Relaxed crystal structures

LiSc32N32 (P-43m), no spin, relaxed in r2SCAN:
{"group": "P-43m", "cell": {"a": 9.022}, "sites": [["Li", "1a", 0, 0, 0], ["Sc", "4e", 0.1381, 0.1381, 0.1381], ["Sc", "12i", 0.3774, 0.3774, 0.1258], ["Sc", "12i", 0.1251, 0.1251, 0.6262], ["Sc", "4e", 0.6247, 0.6247, 0.6247], ["N", "4e", 0.8765, 0.8765, 0.8765], ["N", "12i", 0.6252, 0.6252, 0.875], ["N", "12i", 0.8736, 0.8736, 0.3767], ["N", "4e", 0.3755, 0.3755, 0.3755]]}

Sc32AlN32 (P-43m), no spin, relaxed in r2SCAN:
{"group": "P-43m", "cell": {"a": 9.058}, "sites": [["Al", "1a", 0, 0, 0], ["Sc", "4e", 0.1512, 0.1512, 0.1512], ["Sc", "12i", 0.3802, 0.3802, 0.1266], ["Sc", "12i", 0.1251, 0.1251, 0.6247], ["Sc", "4e", 0.6246, 0.6246, 0.6246], ["N", "4e", 0.8816, 0.8816, 0.8816], ["N", "12i", 0.6259, 0.6259, 0.8751], ["N", "12i", 0.8726, 0.8726, 0.38], ["N", "4e", 0.3759, 0.3759, 0.3759]]}

ScHf2N3 (P-3m1), relaxed in revTPSS:
{"group": "P-3m1", "cell": {"a": 3.19, "c": 7.818}, "sites": [["Sc", "1a", 0, 0, 0], ["Hf", "2d", "1/3", "2/3", 0.3321], ["N", "1b", 0, 0, 0.5], ["N", "2d", "1/3", "2/3", 0.8317]]}
